Relaxed structures: Fm-3m HoAs(100) on Pa-3 ZnSe2(100)

5 cells of HoAs(100) on 2 of ZnSe2(100), with [031] along [011]; the film is strained by −2.5% and −2.5% in the plane and +0.8% along its normal. The learned potential PET-MAD placed the film on the substrate, for up to three pairs of terminations. DFT then relaxed up to 6 Å on each side of the interface, with the rest of the substrate held and the rest of the film rigid, and the same atoms of each slab alone.

The interface (20 As, 20 Ho, 64 Se and 32 Zn atoms), relaxed in r2SCAN+rVV10:
136
Lattice="6.2798 6.2798 0 -6.2798 6.2798 0 0 0 50.4" pbc="T T F"
Se -0.696 0.822 7.591
Se -2.44 3.956 7.588
Se 3.84 3.956 7.588
Se -0.696 7.102 7.591
Zn -0.212 3.19 8.559
Zn -2.92 6.321 8.553
Zn 3.36 6.321 8.553
Zn -0.212 9.47 8.559
Se 2.442 2.524 8.878
Se -5.579 5.669 8.88
Se 0.701 5.669 8.88
Se 2.442 8.804 8.878
Se -0.703 2.444 10.868
Se -2.431 5.583 10.869
Se 3.848 5.583 10.869
Se -0.703 8.723 10.868
Zn 3.076 3.109 11.385
Zn -6.205 6.249 11.387
Zn 0.075 6.249 11.387
Zn 3.076 9.389 11.385
Se 0.694 3.829 12.171
Se -3.827 6.971 12.17
Se 2.453 6.971 12.17
Se 0.694 10.109 12.171
Se -0.683 0.683 13.925
Se -2.457 3.823 13.925
Se 3.823 3.823 13.925
Se -0.683 6.963 13.925
Zn 0 3.14 14.608
Zn -3.14 6.28 14.608
Zn 3.14 6.28 14.608
Zn 0 9.42 14.608
Se 2.457 2.457 15.291
Se -5.597 5.597 15.291
Se 0.683 5.597 15.291
Se 2.457 8.736 15.291
Se -0.683 2.457 17.065
Se -2.457 5.596 17.065
Se 3.823 5.596 17.065
Se -0.683 8.737 17.065
Zn 0 0 17.748
Zn -3.14 3.14 17.748
Zn 3.14 3.14 17.748
Zn 0 6.28 17.748
Se 0.683 3.823 18.431
Se -3.823 6.963 18.431
Se 2.457 6.963 18.431
Se 0.683 10.103 18.431
Se -0.683 0.683 20.205
Se -2.457 3.823 20.205
Se 3.823 3.823 20.205
Se -0.683 6.963 20.205
Zn 0 3.14 20.888
Zn -3.14 6.28 20.888
Zn 3.14 6.28 20.888
Zn 0 9.42 20.888
Se 2.457 2.457 21.571
Se -5.597 5.597 21.571
Se 0.683 5.597 21.571
Se 2.457 8.736 21.571
Se -0.683 2.457 23.345
Se -2.457 5.596 23.345
Se 3.823 5.596 23.345
Se -0.683 8.737 23.345
Zn 0 0 24.028
Zn -3.14 3.14 24.028
Zn 3.14 3.14 24.028
Zn 0 6.28 24.028
Se 0.683 3.823 24.711
Se -3.823 6.963 24.711
Se 2.457 6.963 24.711
Se 0.683 10.103 24.711
Se -2.49 3.885 26.445
Se 5.559 6.961 26.43
Se -2.413 10.132 26.519
Se -0.658 6.984 26.554
Zn -0.165 3.14 27.185
Zn -3.1 6.287 27.199
Zn 3.232 6.262 27.366
Zn -0.118 9.365 27.369
Se 2.404 2.466 27.743
Se -5.575 5.604 27.747
Se 2.431 8.757 27.764
Se 0.75 5.663 27.931
Se -0.455 2.9 29.64
Zn -0.16 0.518 29.735
Zn -2.837 3.136 29.919
Se -2.671 5.598 29.88
Se 3.984 5.633 29.862
Zn -2.852 8.505 29.912
Se -0.541 8.859 29.877
Zn 0.479 6.677 30.22
Se -4.34 6.916 31.055
Se 2.832 7.355 31.071
Se 0.566 4.804 31.895
Se 1.311 9.84 32.065
Ho -5.097 5.895 33.918
Ho 3.757 7.14 33.932
As -0.08 2.097 33.959
Ho 2.407 3.38 34.016
Ho -1.308 4.677 34.038
As 1.189 5.98 33.99
As -2.564 7.171 34.012
As -1.407 10.946 33.994
Ho -0.149 8.492 34.072
As 2.512 9.671 34.138
Ho -0.123 2.106 36.855
As 2.381 3.377 36.887
As -1.385 4.621 36.899
As -5.146 5.89 36.889
Ho 1.124 5.87 36.927
Ho -2.644 7.14 36.879
As 3.617 7.151 36.864
As -0.121 8.396 36.917
Ho 2.362 9.661 36.949
Ho -1.382 10.928 36.866
As -0.135 2.117 39.768
Ho 2.38 3.373 39.797
Ho -1.388 4.629 39.797
Ho -5.156 5.885 39.797
As 1.121 5.885 39.768
As -2.647 7.141 39.768
Ho 3.636 7.141 39.797
Ho -0.132 8.397 39.797
As 2.377 9.653 39.768
As -1.391 10.909 39.768
Ho -0.135 2.118 42.616
Ho 1.121 5.886 42.616
Ho -2.647 7.142 42.616
Ho 2.377 9.654 42.616
Ho -1.391 10.91 42.616
As 2.378 3.374 42.779
As -1.39 4.63 42.779
As -5.158 5.886 42.779
As 3.634 7.142 42.779
As -0.134 8.398 42.779

The strained slab of Fm-3m HoAs(100) alone (20 As and 20 Ho atoms), relaxed in r2SCAN+rVV10:
40
Lattice="6.2798 6.2798 0 -6.2798 6.2798 0 0 0 22.4" pbc="T T F"
As -0.118 2.121 6.792
As 1.138 5.889 6.792
As -2.63 7.145 6.792
As 2.394 9.657 6.793
As -1.374 10.913 6.792
Ho 2.394 3.377 6.968
Ho -1.374 4.633 6.968
Ho -5.142 5.889 6.968
Ho 3.65 7.144 6.968
Ho -0.118 8.401 6.968
Ho -0.117 2.119 9.745
Ho 1.139 5.887 9.745
Ho -2.629 7.143 9.745
Ho 2.395 9.655 9.745
Ho -1.373 10.911 9.745
As 2.395 3.375 9.787
As -1.373 4.631 9.787
As -5.141 5.887 9.787
As 3.651 7.143 9.787
As -0.117 8.399 9.787
As -0.117 2.116 12.646
As 1.139 5.884 12.646
As -2.629 7.14 12.646
As 2.395 9.652 12.646
As -1.373 10.908 12.646
Ho 2.398 3.372 12.675
Ho -1.37 4.628 12.675
Ho -5.138 5.884 12.675
Ho 3.654 7.14 12.675
Ho -0.114 8.396 12.675
Ho -0.117 2.118 15.494
Ho 1.139 5.886 15.494
Ho -2.629 7.141 15.494
Ho 2.395 9.653 15.494
Ho -1.373 10.909 15.494
As 2.396 3.373 15.657
As -1.372 4.629 15.657
As -5.14 5.885 15.657
As 3.652 7.141 15.657
As -0.116 8.397 15.657
